Relaxed point defects in Ti4CuGa5 (P4/m)

Each is one defect in a periodic cell, named by the atoms that it adds and removes. Nearby atoms may have rearranged, and its site needn't be the most stable one. Unless it was free, the lattice is the bulk crystal's, which may come from another functional.

One interstitial N atom (Cu6Ga30NTi24), relaxed in r2SCAN with the lattice free:
61
Lattice="-6.243 -6.243 0 -6.243 6.243 0 0 0 -11.6785" pbc="T T T"
Ga -3.119 -3.12 -9.913
Ga -5.654 -1.847 -9.756
Ga -1.846 -0.585 -9.756
Ga -10.635 0.589 -9.756
Ga -6.827 1.85 -9.756
Ga -6.868 -4.357 -9.747
Ga -9.362 -3.12 -9.747
Ga -8.124 -0.626 -9.747
Ga -4.356 0.63 -9.747
Ga -5.612 4.361 -9.747
Cu -6.24 -6.241 -7.796
Ti -5.025 -3.87 -7.796
N -3.119 -3.12 -7.796
Ti -7.472 -2.387 -7.796
Ti -10.095 -1.23 -7.796
Ti -3.869 -1.213 -7.796
Cu -6.24 0.002 -7.796
Ti -8.612 1.217 -7.796
Ti -2.386 1.233 -7.796
Ti -5.009 2.39 -7.796
Ti -7.455 3.873 -7.796
Ga -6.868 -4.357 -5.844
Ga -9.362 -3.12 -5.844
Ga -5.654 -1.847 -5.836
Ga -8.124 -0.626 -5.844
Ga -1.846 -0.585 -5.836
Ga -10.635 0.589 -5.836
Ga -4.356 0.63 -5.844
Ga -6.827 1.85 -5.836
Ga -5.612 4.361 -5.844
Ga -3.119 -3.12 -5.679
Cu -6.24 -6.241 -3.906
Ti -5.032 -3.844 -3.897
Ti -7.473 -2.392 -3.884
Ti -10.089 -1.231 -3.884
Ti -3.843 -1.207 -3.897
Cu -6.24 0.002 -3.906
Ti -8.638 1.21 -3.897
Ti -2.391 1.235 -3.884
Ti -5.007 2.396 -3.884
Ti -7.449 3.847 -3.897
Ga -6.845 -4.38 -1.957
Ga -9.362 -3.12 -1.957
Ga -3.119 -3.12 -1.957
Ga -5.631 -1.857 -1.957
Ga -8.102 -0.603 -1.957
Ga -1.856 -0.608 -1.957
Ga -10.625 0.612 -1.957
Ga -4.379 0.607 -1.957
Ga -6.85 1.861 -1.957
Ga -5.635 4.383 -1.957
Cu -6.24 -6.241 -0.007
Ti -5.032 -3.844 -0.016
Ti -7.473 -2.392 -0.029
Ti -10.089 -1.231 -0.029
Ti -3.843 -1.207 -0.016
Cu -6.24 0.002 -0.007
Ti -8.638 1.21 -0.016
Ti -2.391 1.235 -0.029
Ti -5.007 2.396 -0.029
Ti -7.449 3.847 -0.016
